Relaxed structures: amorphous SiO2/HfO2 with an oxide layer of 50% V and 50% Yb

Each slab has the added oxide between SiO2 below and HfO2 above. Learned potentials melted, quenched and relaxed it. DFT then relaxed only its middle, for up to 12 steps.

A slab (Hf24O112Si24V4Yb4), relaxed in r2SCAN:
168
Lattice="10.5 0 0 0 10.5 0 0 0 30" pbc="T T F"
O 7.487 4.775 5.434
O 4.785 4.361 5.543
O 6.222 2.207 5.706
O 2.153 3.563 5.903
O 9.976 4.324 5.868
O 9.567 6.902 5.899
Si 6.265 3.812 5.992
O 1.538 8.068 6.119
O 0.274 1.742 6.193
Si 8.825 5.439 6.197
O 9.984 9.557 6.288
O 6.051 10.086 6.266
O 8.296 1.01 6.36
Si 0.625 3.317 6.438
Si 3.409 4.463 6.426
O 2.889 5.972 6.448
O 4.306 8.141 6.523
Si 10.488 8.053 6.637
Si 6.728 1.001 6.69
Si 9.77 0.587 6.781
Si 2.859 7.511 6.888
Si 5.507 8.925 7.269
O 6.395 3.799 7.613
O 8.242 5.737 7.683
O 6.797 7.999 7.707
O 0.604 3.731 7.992
O 3.838 4.085 7.96
O 6.477 1.127 8.318
O 0.049 7.833 8.289
O 9.853 0.628 8.388
Si 7.15 6.618 8.501
O 2.609 7.785 8.472
Si 5.287 4.387 8.622
O 4.895 9.647 8.588
O 5.663 5.964 8.689
Si 5.967 0.074 9.447
O 1.345 1.804 9.536
Si 0.87 3.418 9.534
Si 0.182 0.726 9.768
Si 0.221 8.194 9.86
O 7.573 6.96 10.011
O 7.183 9.638 9.991
O 5.135 3.748 10.065
Si 2.884 7.46 10.086
O 9.851 3.491 10.162
O 0.933 9.775 10.173
O 2.016 4.096 10.344
O 1.288 7.218 10.534
O 3.942 6.416 10.552
O 5.423 0.906 10.728
O 9.407 8.463 10.739
Si 7.786 8.371 10.794
O 3.215 8.88 10.889
O 9.813 1.09 11.079
O 7.596 2.402 11.184
Si 9.177 2.592 11.322
Yb 3.364 2.726 11.258
Si 2.164 9.852 11.605
Yb 5.12 5.114 11.729
O 2.537 0.852 11.815
Si 6.277 1.762 11.897
O 7.118 8.318 12.264
O 5.292 2.891 12.391
O 3.396 4.38 12.634
O 9.554 3.298 12.732
O 7.077 5.681 12.692
O 1.436 9.181 12.883
O 6.717 0.782 13.108
V 6.509 7.059 13.421
O 4.831 6.675 13.451
V 10.156 3.986 14.243
O 1.102 4.797 14.181
Si 0.576 9.041 14.25
O 10.195 7.703 14.269
Yb 3.24 5.243 14.445
O 10.13 10.351 14.459
Si 6.444 0.697 14.718
O 9.065 5.031 15.029
O 7.106 7.177 15.028
O 5.309 1.81 15.075
O 0.031 2.501 15.102
O 5.991 9.753 15.208
O 7.909 1.035 15.454
O 1.508 9.006 15.632
Si 9.171 0.059 15.763
O 2.597 2.032 15.84
Hf 9.119 6.987 15.787
O 4.159 4.054 15.907
O 3.197 6.93 15.861
Si 4.239 2.464 16.097
O 8.623 9.093 16.215
V 1.014 2.225 16.581
V 2.575 8.153 16.775
Yb 6.418 8.588 16.838
O 10.229 0.777 16.921
O 0.106 6.553 17.006
O 3.888 9.184 16.986
O 0.603 3.655 17.278
O 7.834 6.864 17.409
O 4.547 1.766 17.531
O 1.879 1.631 18.384
O 2.402 7.081 18.387
Hf 0.43 5.557 18.64
O 5.452 7.042 18.551
O 1.958 9.595 18.618
Hf 3.801 0.29 18.66
O 5.541 4.446 18.731
O 9.181 9.619 18.734
O 5.593 9.763 18.656
O 2.238 4.549 18.803
O 9.019 4.707 18.786
Hf 7.177 5.711 18.849
Hf 0.27 0.245 18.92
Hf 3.904 5.724 19.113
O 7.334 2.122 19.799
O 0.22 7.143 19.919
O 0.001 1.9 20.021
O 3.883 1.848 20.078
Hf 2.042 3.018 20.091
Hf 5.611 3.011 20.177
Hf 8.942 3.215 20.211
O 7.43 7.145 20.169
Hf 2.064 8.244 20.174
Hf 5.619 8.448 20.166
Hf 8.995 8.439 20.239
O 3.778 7.093 20.534
O 3.768 9.633 20.53
O 0.388 4.338 20.6
O 3.826 4.346 20.676
O 7.248 4.474 20.695
O 7.292 9.549 20.748
O 0.386 9.622 20.688
O 2.055 3.219 22.288
O 5.558 3.216 22.286
O 9.053 3.218 22.285
O 2.06 8.469 22.292
O 5.553 8.467 22.286
O 9.054 8.467 22.289
O 2.055 0.497 22.484
O 5.553 0.496 22.485
O 9.055 0.494 22.483
O 2.056 5.747 22.483
O 5.556 5.745 22.48
O 9.056 5.746 22.483
Hf 0.305 4.634 22.77
Hf 3.805 4.633 22.769
Hf 7.304 4.633 22.769
Hf 0.305 9.884 22.773
Hf 3.804 9.882 22.774
Hf 7.303 9.883 22.771
Hf 2.055 1.97 23.873
Hf 5.554 1.97 23.873
Hf 9.054 1.971 23.87
Hf 2.057 7.218 23.875
Hf 5.556 7.219 23.871
Hf 9.056 7.219 23.874
O 0.302 3.266 24.244
O 3.806 3.265 24.244
O 7.305 3.267 24.247
O 0.304 8.515 24.248
O 7.302 8.516 24.245
O 0.304 0.825 24.297
O 3.803 0.823 24.299
O 7.305 0.824 24.295
O 0.306 6.074 24.297
O 3.807 6.072 24.295
O 7.306 6.074 24.295
O 3.808 8.514 24.25

A slab (Hf24O112Si24V4Yb4), relaxed in r2SCAN:
168
Lattice="10.5 0 0 0 10.5 0 0 0 30" pbc="T T F"
O 8.751 1.072 5.44
O 0.899 1.515 5.556
O 9.747 3.645 5.647
O 7.981 8.925 5.717
O 6.188 0.344 5.917
O 9.071 6.394 5.924
O 3.649 1.097 5.971
Si 9.928 2.061 6.027
Si 7.746 10.481 6.157
O 7.373 4.471 6.296
Si 8.949 4.845 6.429
Si 2.13 1.106 6.555
Si 8.864 7.868 6.599
O 10.311 8.581 6.678
Si 5.07 1.144 6.77
O 5.533 2.681 6.936
O 1.906 10.106 7.131
Si 6.373 3.944 7.446
O 9.815 1.931 7.656
O 2.064 2.247 7.688
O 8.029 0.079 7.763
O 5.334 5.141 7.787
Si 0.784 9.171 7.815
O 9.45 4.824 7.986
O 8.181 7.773 8.084
O 4.922 0.519 8.27
O 1.421 7.861 8.5
Si 9.256 0.728 8.595
O 7.304 3.575 8.74
O 10.433 10.126 8.827
O 3.167 4.187 8.937
Si 4.35 5.271 9.056
O 3.718 6.763 9.135
Si 2.384 2.801 9.152
Si 8.465 4.578 9.265
Si 7.755 7.505 9.613
Si 4.303 0.536 9.736
Si 2.183 7.041 9.652
O 7.704 5.912 9.758
O 3.494 1.895 9.935
O 6.344 8.216 10.048
O 8.751 1.072 10.091
O 1.355 5.72 10.051
O 3.206 9.875 10.072
O 1.299 3.15 10.274
O 9.283 3.931 10.436
O 5.138 5.063 10.456
O 5.519 0.185 10.742
O 8.876 8.021 10.695
Si 1.578 4.532 11.138
O 2.234 7.772 11.104
Si 5.914 9.205 11.288
Si 2.972 9.135 11.494
Si 8.857 1.087 11.718
O 3.021 4.585 11.871
Si 4.651 4.659 11.95
Si 9.588 3.784 12.019
O 4.497 8.693 12.078
O 9.907 2.205 12.235
O 5.315 3.201 12.215
O 7.42 1.514 12.337
O 0.467 4.595 12.302
O 7.141 9.296 12.29
O 9.546 10.226 12.307
V 8.652 8.222 12.45
O 2.096 9.88 12.609
O 8.346 4.26 12.837
O 7.829 6.894 12.973
Si 6.181 2.182 13.12
O 5.116 5.702 13.115
O 10.284 7.897 13.205
O 5.206 0.955 13.617
Hf 0.451 9.782 13.709
Yb 7.207 5.134 14.22
Yb 4.493 7.531 14.288
O 6.591 3.002 14.473
O 8.666 9.01 14.453
O 2.862 1.692 14.781
O 6.019 8.725 14.766
V 4.099 0.688 14.964
O 3.406 9.527 14.981
O 10.489 0.697 15.133
O 9.04 5.69 15.352
O 0.845 8.622 15.409
Si 7.349 9.274 15.405
Hf 9.654 7.525 15.533
O 5.801 6.335 15.599
O 7.319 0.268 15.87
O 2.987 6.925 16.029
Yb 7.073 2.188 16.417
O 4.894 1.167 16.498
O 1.423 4.709 16.459
O 7.975 8.273 16.64
O 9.306 2.567 16.666
Hf 2.495 8.851 16.725
V 10.298 1.065 16.799
O 7.031 4.377 16.797
Si 2.673 5.568 16.93
O 4.119 4.754 17.007
V 5.746 5.455 17.028
Yb 9.938 4.644 17.054
O 1.459 0.169 17.203
O 10.157 7.029 17.487
O 4.307 9.156 17.453
O 9.309 10.431 17.536
Hf 5.133 0.154 18.297
O 6.109 6.489 18.351
O 6.558 1.769 18.463
O 2.401 6.043 18.494
O 0.36 1.847 18.649
Hf 8.392 8.804 18.598
O 1.934 8.613 18.685
O 6.726 9.607 19.013
O 3.338 0.747 19.11
Hf 1.268 0.054 19.231
O 10.239 4.695 19.184
Hf 0.589 7.229 19.29
O 10.226 9.134 19.574
O 4.419 3.898 19.777
O 7.312 4.321 19.771
O 8.453 7.22 19.955
Hf 6.923 2.498 20.226
Hf 0.079 3.082 20.236
Hf 6.821 6.101 20.192
Hf 3.261 5.466 20.309
Hf 3.394 2.317 20.391
O 1.979 3.848 20.559
O 8.78 2.07 20.741
O 1.517 1.407 20.81
O 4.976 6.534 20.813
O 1.673 6.683 20.847
O 5.216 1.581 20.855
O 3.398 0.091 22.44
O 6.902 0.09 22.441
O 10.397 0.096 22.442
O 3.396 5.339 22.445
O 6.897 5.34 22.443
O 10.404 5.347 22.448
O 3.399 2.617 22.637
O 6.901 2.617 22.636
O 10.399 2.624 22.634
O 3.399 7.866 22.639
O 6.901 7.867 22.637
O 10.401 7.872 22.636
Hf 1.647 1.506 22.923
Hf 5.149 1.504 22.924
Hf 8.651 1.504 22.926
Hf 1.649 6.754 22.931
Hf 5.149 6.753 22.928
Hf 8.651 6.755 22.927
Hf 3.398 4.088 24.028
Hf 6.9 4.088 24.026
Hf 10.4 4.09 24.028
Hf 3.4 9.34 24.025
Hf 6.901 9.339 24.026
Hf 10.4 9.342 24.026
O 1.648 0.134 24.395
O 5.149 0.132 24.397
O 8.648 0.133 24.401
O 1.65 5.383 24.407
O 5.148 5.381 24.401
O 8.647 5.382 24.398
O 1.647 2.94 24.452
O 5.15 2.94 24.451
O 8.651 2.941 24.454
O 1.65 8.194 24.455
O 5.15 8.191 24.451
O 8.651 8.191 24.454

A slab (Hf24O112Si24V4Yb4), relaxed in r2SCAN:
168
Lattice="10.5 0 0 0 10.5 0 0 0 30" pbc="T T F"
O 8.5 3.417 5.104
O 6.526 1.433 5.623
Si 7.221 2.867 6.024
O 3.839 0.305 6.192
O 5.876 3.805 6.237
Si 9.366 3.855 6.494
Si 5.399 0.698 6.589
O 9.153 5.465 6.646
O 0.466 3.497 6.714
O 6.089 9.77 6.857
O 1.533 9.385 7.043
Si 2.679 0.043 7.34
O 3.312 3.668 7.337
O 8.234 2.994 7.376
O 7.688 7.738 7.434
Si 4.943 3.433 7.547
O 1.906 1.447 7.572
Si 1.785 3.06 7.639
O 5.182 1.82 7.779
Si 8.811 6.591 7.767
O 10.291 7.312 7.959
Si 6.584 8.789 8.024
Si 1.046 8.331 8.222
O 5.242 8.067 8.647
O 5.672 4.279 8.727
O 2.461 7.602 8.666
O 3.459 9.999 8.686
O 8.081 5.749 8.964
O 1.367 3.552 9.135
O 7.314 9.8 9.073
Si 3.756 8.474 9.218
O 0.505 9.265 9.436
Si 6.795 5.003 9.659
O 9.418 0.67 10.144
Si 7.979 10.406 10.405
O 7.47 3.885 10.618
O 6.041 6.063 10.644
Si 1.696 3.474 10.709
Si 10.262 9.847 10.694
O 3.709 8.383 10.807
O 3.26 3.061 11.024
O 6.951 0.74 11.296
O 8.829 9.229 11.309
O 0.825 2.272 11.406
O 1.443 4.844 11.483
O 0.564 7.283 11.585
O 1.033 10.124 11.737
O 9.576 4.792 11.956
Si 8.101 4.181 12.087
Si 0.353 5.833 12.263
Si 6.104 6.351 12.25
Yb 2.359 8.142 12.276
Si 1.214 1.122 12.452
Si 3.724 2.606 12.521
O 5.275 2.241 12.616
O 6.556 7.832 12.63
Si 6.77 1.591 12.69
O 2.755 1.323 12.926
O 7.914 2.746 12.852
O 7.147 5.248 12.862
O 4.656 6.048 12.939
O 2.156 6.267 13.405
O 0.118 0.966 13.617
O 3.376 3.792 13.576
Si 3.457 5.399 13.799
O 10.178 6.252 13.766
O 6.907 0.57 13.918
Yb 7.494 9.067 13.903
O 3.7 8.869 13.978
O 9.807 8.987 14.233
Si 9.865 7.426 14.742
V 10.373 0.136 15.194
O 8.324 7.349 15.333
O 3.773 5.511 15.419
V 4.343 9.128 15.478
O 6.027 8.786 15.562
O 0.701 1.926 15.758
O 3.942 0.257 15.997
O 0.538 7.317 15.952
O 8.947 0.469 16.095
O 1.018 9.903 16.077
O 3.707 7.867 16.58
Si 4.197 6.319 16.72
Yb 7.63 1.912 17.01
O 5.706 3.045 16.968
O 5.823 6.151 16.985
O 1.938 3.877 17.19
Hf 7.602 7.069 17.204
Hf 4.318 1.661 17.335
V 0.875 2.547 17.265
O 9.329 5.883 17.329
O 9.575 3.07 17.469
O 6.05 0.583 17.645
V 0.059 7.224 17.591
O 9.3 8.321 17.735
O 2.04 1.26 17.94
O 3.694 5.713 18.175
Yb 5.748 4.512 18.705
O 1.135 8.182 18.802
O 6.964 8.221 18.801
O 7.548 3.115 18.937
O 7.57 5.719 18.916
O 0.621 5.772 18.911
O 3.962 3.197 19
O 4.086 0.62 19.102
Hf 9.304 4.499 19.051
Hf 2.314 4.538 19.204
O 4.039 8.74 19.154
Hf 2.281 10.019 19.241
O 0.654 3.251 19.262
Hf 5.84 9.926 19.291
O 7.953 0.261 19.369
O 0.243 0.167 19.479
Si 9.305 10.283 20.139
O 5.586 6.14 20.426
Hf 7.382 7.123 20.493
O 2.451 6.123 20.608
O 9.326 6.31 20.577
Hf 0.691 7.189 20.561
Hf 4.06 7.402 20.611
Hf 0.643 1.943 20.727
Hf 4.123 2.046 20.664
Hf 7.518 2.097 20.667
O 2.342 0.869 20.806
O 5.864 0.868 20.767
O 9.296 8.842 20.892
O 5.814 3.377 21.021
O 9.223 3.516 20.962
O 2.215 8.715 21.041
O 2.376 3.43 21.061
O 5.871 8.649 21.074
O 9.307 0.996 21.253
O 0.564 2.333 22.695
O 4.061 2.325 22.697
O 7.558 2.329 22.699
O 0.562 7.582 22.696
O 4.063 7.577 22.688
O 7.563 7.58 22.692
O 0.561 4.859 22.893
O 4.062 4.851 22.884
O 7.564 4.855 22.887
O 0.564 10.109 22.882
O 4.064 10.104 22.89
O 7.565 10.108 22.885
Hf 2.309 3.74 23.179
Hf 5.812 3.736 23.178
Hf 9.313 3.743 23.18
Hf 2.313 8.991 23.174
Hf 5.814 8.99 23.174
Hf 9.314 8.992 23.175
Hf 0.564 1.076 24.277
Hf 4.063 1.074 24.281
Hf 7.564 1.074 24.28
Hf 0.563 6.329 24.281
Hf 4.064 6.324 24.272
Hf 7.564 6.327 24.275
O 2.315 7.619 24.647
O 5.812 7.619 24.646
O 9.312 7.621 24.648
O 2.309 2.368 24.653
O 5.809 2.369 24.657
O 9.315 2.367 24.65
O 2.315 5.178 24.704
O 5.813 5.178 24.698
O 9.311 5.179 24.709
O 2.312 10.426 24.703
O 5.816 10.427 24.702
O 9.314 10.426 24.703

A slab (Hf24O112Si24V4Yb4), relaxed in r2SCAN:
168
Lattice="10.5 0 0 0 10.5 0 0 0 29" pbc="T T F"
O 1.021 2.878 5.029
O 8.848 3.365 5.008
O 9.662 0.844 5.159
O 3.728 3.622 5.194
O 1.872 5.429 5.215
O 8.555 5.945 5.238
O 8.934 8.699 5.156
O 5.6 1.878 5.497
Si 10.038 2.383 5.548
O 6.349 4.383 5.49
Si 2.183 3.877 5.624
Si 7.954 4.515 5.755
O 3.03 7.819 5.843
Si 5.149 3.364 5.942
Si 8.817 10.15 5.891
Si 9.135 7.288 5.957
O 4.617 9.996 6.011
O 7.244 10.468 6.007
O 0.26 7.228 6.135
Si 1.817 6.752 6.17
Si 5.798 0.552 6.387
Si 4.233 8.568 6.677
O 5.679 7.827 6.872
O 10.024 2.492 7.176
O 2.139 3.711 7.245
O 8.223 7.359 7.316
O 8.171 4.303 7.37
O 9.385 9.998 7.392
O 4.959 3.397 7.57
O 2.187 6.271 7.682
O 5.723 0.973 7.969
Si 6.803 7.678 8.041
Si 9.48 3.697 8.118
O 0.044 4.913 8.221
O 3.749 8.803 8.191
O 1.15 9.013 8.189
Si 1.66 4.864 8.277
Si 10.202 9.527 8.673
Si 5.449 2.357 8.791
O 6.197 6.508 9.072
Si 2.46 8.925 9.108
O 7.104 8.895 9.116
O 9.322 3.063 9.537
O 9.556 8.281 9.533
O 10.166 0.314 9.646
O 6.776 2.659 9.715
O 2.214 4.709 9.763
O 4.275 2.189 9.936
O 2.343 7.648 10.073
O 2.517 10.218 10.1
Si 8.154 8.518 10.353
Si 8.149 2.846 10.597
Si 6.016 6.617 10.704
Si 9.685 0.329 11.198
O 7.413 7.328 11.172
O 4.745 7.561 11.157
Si 1.989 4.744 11.365
O 8.565 9.66 11.422
O 8.789 1.644 11.503
Si 3.914 2.335 11.51
O 8.121 4.162 11.516
O 5.702 5.218 11.461
Si 3.152 7.51 11.463
Si 2.204 10.286 11.69
O 2.757 3.4 11.836
O 0.447 4.656 11.767
O 0.631 0.12 11.957
O 2.665 6.081 12.031
O 3.288 0.946 12.255
O 2.701 8.85 12.333
O 5.227 2.782 12.363
V 9.414 4.734 12.698
Si 5.689 4.303 12.823
O 9.187 6.255 13.195
O 4.352 4.816 13.725
O 6.881 4.392 13.839
O 9.624 3.768 14.075
O 1.351 0.659 14.435
O 5.214 7.297 14.564
Yb 3.462 0.801 14.791
O 0.035 8.252 14.821
O 9.065 0.602 15.126
V 4.396 5.84 15.105
O 5.426 0.018 15.216
O 3.393 9.136 15.418
Yb 8.085 4.088 15.538
O 2.837 6.365 15.496
V 5.211 8.757 15.627
O 7.234 8.945 15.621
V 0.188 0.694 15.653
O 7.803 6.133 15.821
O 6.885 2.379 15.871
Hf 8.864 7.7 15.878
Hf 1.591 8.035 15.931
O 3.455 2.276 16.177
Hf 7.247 0.483 16.303
O 5.216 5.088 16.435
O 0.497 2.114 16.534
O 0.868 9.86 16.736
O 0.241 6.811 16.894
Yb 5.214 2.883 17.071
O 5.193 8.103 17.163
O 8.523 0.504 17.767
O 5.759 0.86 17.824
O 8.241 7.774 17.82
O 7.797 4.451 17.876
Yb 6.646 6.273 17.868
O 2.671 4.495 18.032
O 2.292 7.955 18.089
Hf 1.684 2.646 18.209
O 2.93 0.877 18.401
Hf 1.172 5.942 18.479
O 0.173 4.084 18.573
Hf 1.421 9.97 18.721
O 0.437 1.257 19.098
O 4.989 2.933 19.234
O 4.906 6.162 19.24
Hf 4.613 0.786 19.447
Hf 8.895 4.459 19.532
O 10.249 9.348 19.523
Hf 9.034 0.74 19.614
Hf 3.818 7.88 19.612
O 5.044 9.387 19.621
Hf 3.827 4.464 19.741
O 10.162 6.315 19.653
Hf 8.861 7.937 19.701
O 7.664 6.143 20.03
O 8.206 2.598 20.056
O 2.431 2.921 20.12
O 2.458 6.151 20.133
O 2.524 9.444 20.238
O 7.81 9.652 20.179
O 3.739 0.889 21.78
O 8.986 0.886 21.761
O 3.737 4.388 21.779
O 8.987 4.381 21.764
O 3.74 7.883 21.779
O 8.987 7.887 21.762
O 1.211 0.885 21.967
O 6.458 0.882 21.964
O 1.212 4.381 21.97
O 6.457 4.384 21.958
O 1.213 7.886 21.969
O 6.458 7.882 21.955
Hf 7.575 2.634 22.242
Hf 7.577 6.133 22.242
Hf 7.575 9.633 22.241
Hf 2.329 2.633 22.265
Hf 2.33 6.135 22.263
Hf 2.327 9.636 22.262
Hf 10.238 7.884 23.35
Hf 4.994 0.881 23.362
Hf 10.234 0.883 23.35
Hf 4.994 4.383 23.359
Hf 10.239 4.38 23.352
Hf 4.996 7.88 23.357
O 3.7 2.637 23.739
O 8.944 2.632 23.717
O 3.698 6.134 23.739
O 8.945 6.134 23.717
O 3.698 9.636 23.734
O 8.942 9.639 23.716
O 0.886 2.63 23.787
O 6.142 2.634 23.775
O 0.885 6.133 23.779
O 6.143 6.133 23.773
O 0.884 9.633 23.783
O 6.142 9.627 23.776

A slab (Hf24O112Si24V4Yb4), relaxed in r2SCAN:
168
Lattice="10.5 0 0 0 10.5 0 0 0 30" pbc="T T F"
O 0.058 4.29 5.317
O 0.013 8.662 5.309
O 9.067 2.102 5.425
O 8.322 10.027 5.387
O 1.52 6.485 5.559
O 8.272 7.332 5.582
O 2.578 8.879 5.648
O 6.614 1.457 5.706
O 2.605 4.09 5.682
O 8.034 4.657 5.779
Si 9.26 3.594 5.986
Si 1.286 8.006 6.037
Si 9.034 8.709 5.958
Si 8.101 0.973 6.061
Si 1.323 4.971 6.056
O 4.821 10.1 6.072
O 4.25 2.17 6.166
O 4.728 7.453 6.203
O 4.949 4.838 6.504
Si 3.943 8.838 6.499
Si 5.319 1.043 6.562
Si 3.852 3.66 6.594
Si 8.076 6.075 6.586
Si 5.199 6.271 7.209
O 6.773 6.34 7.47
O 9.481 3.463 7.603
O 1.049 8.034 7.649
O 9.126 8.83 7.583
O 8.233 0.871 7.684
O 1.112 4.947 7.684
O 9.29 6.03 7.667
O 3.565 8.89 8.078
O 5.707 0.946 8.152
O 3.523 3.583 8.154
Si 10.117 4.784 8.307
Si 10.39 8.672 8.585
O 4.507 6.543 8.656
O 0.218 10.255 8.707
Si 7.152 0.854 8.903
O 1.491 1.993 8.931
Si 3.875 7.898 9.315
Si 2.897 2.781 9.444
Si 0.789 0.809 9.742
O 7.643 2.108 9.845
O 10.072 4.848 9.898
O 7.195 10.109 9.935
O 3.78 1.626 10.15
O 2.429 7.491 10.133
O 10.443 8.123 10.107
O 4.614 8.748 10.412
O 2.499 3.89 10.516
O 10.207 1.52 10.668
O 1.708 10.151 10.723
Si 1.337 8.537 10.843
Si 8.712 2.011 11.087
Yb 4.083 10.496 11.35
Si 9.479 4.911 11.45
Yb 2.068 5.553 11.5
O 8.348 6.074 11.517
Si 7.261 10.108 11.602
O 8.797 3.467 11.761
O 7.917 8.677 11.975
O 8.254 0.817 12.067
O 5.986 6.905 12.326
O 5.864 10.45 12.277
O 0.235 5.226 12.364
Si 7.592 7.165 12.433
O 1.325 8.064 12.383
O 3.589 5.866 12.838
O 3.957 8.443 13.196
Si 4.702 6.892 13.284
V 2.323 8.538 13.828
O 7.954 7.01 13.998
O 2.079 10.176 14.158
O 5.136 6.738 14.871
O 2.202 7.368 15.003
O 9.704 1.184 15.231
Hf 7.108 6.869 15.74
Yb 1.309 0.807 15.888
O 2.859 2.232 16.147
O 0.334 9.262 16.054
O 7.413 5.148 16.43
O 3.691 9.05 16.388
Yb 3.662 6.999 16.619
V 8.941 1.153 16.724
O 8.686 7.667 16.809
O 5.141 3.537 16.958
O 8.297 2.669 17.075
O 7.618 0.026 17.163
Si 4.005 2.434 17.223
O 0.604 3.923 17.241
O 5.783 7.429 17.24
V 10.268 8.221 17.193
O 4.846 0.949 17.378
O 1.019 7.08 17.534
Si 3.859 10.106 17.542
O 10.416 0.901 17.667
O 2.384 0.204 17.876
Hf 6.814 4.008 17.876
V 10.481 3.959 18.715
O 4.782 9.461 18.748
O 3.523 2.678 18.785
O 3.134 6.312 18.847
Hf 6.57 0.339 18.851
O 10.358 8.962 18.866
O 8.721 4.265 19.086
Hf 6.293 7.357 19.124
O 6.027 5.387 19.153
O 6.795 2.325 19.252
Hf 0.988 0.33 19.453
O 0.028 2.446 19.649
Hf 1.419 7.297 19.632
O 8.475 0.468 19.704
O 0.4 5.359 19.7
O 8.238 7.156 19.678
O 2.361 9.055 19.849
O 6.889 9.175 20.015
Hf 8.498 2.387 20.376
Hf 3.886 5.516 20.596
O 4.91 7.383 20.588
Hf 8.963 9.071 20.563
Hf 3.797 2.359 20.663
O 5.117 0.627 20.808
Hf 9.026 5.709 20.762
Hf 4.199 9.269 20.766
O 2.235 1.095 20.889
O 5.099 3.827 21.027
O 10.325 7.482 21.099
O 0.042 10.285 21.11
O 2.53 3.953 21.193
O 7.83 4.088 21.413
O 2.323 6.674 21.383
O 7.939 1.524 22.098
O 0.007 2.168 22.305
O 10.303 5.268 22.399
O 3.039 9.608 22.354
O 8.06 6.386 22.468
O 8.233 9.217 22.524
O 4.644 5.601 22.584
O 5.548 8.975 22.666
Hf 1.151 3.769 22.83
Hf 6.577 0.321 22.933
Hf 1.437 0.424 22.865
Hf 6.135 4.082 22.851
O 5.441 2.16 23.006
Hf 1.043 7.031 23.087
O 0.585 9 23.202
O 2.464 2.32 23.357
Hf 6.715 7.504 23.613
Hf 9.135 2.005 23.776
O 2.079 5.226 23.836
O 7.769 3.501 23.897
Hf 8.924 5.313 23.993
Hf 3.923 9.14 24.069
Hf 9.308 9.284 24.234
O 6.645 5.576 24.299
O 2.627 7.554 24.294
O 7.957 0.462 24.441
O 10.456 0.556 24.386
Hf 4.05 1.911 24.439
O 10.231 3.694 24.419
Hf 3.933 5.813 24.399
O 10.007 6.973 24.479
O 2.728 0.203 24.598
O 5.241 0.221 24.559
O 5.012 7.526 24.832
O 4.381 3.861 24.913
O 7.774 8.262 25.006
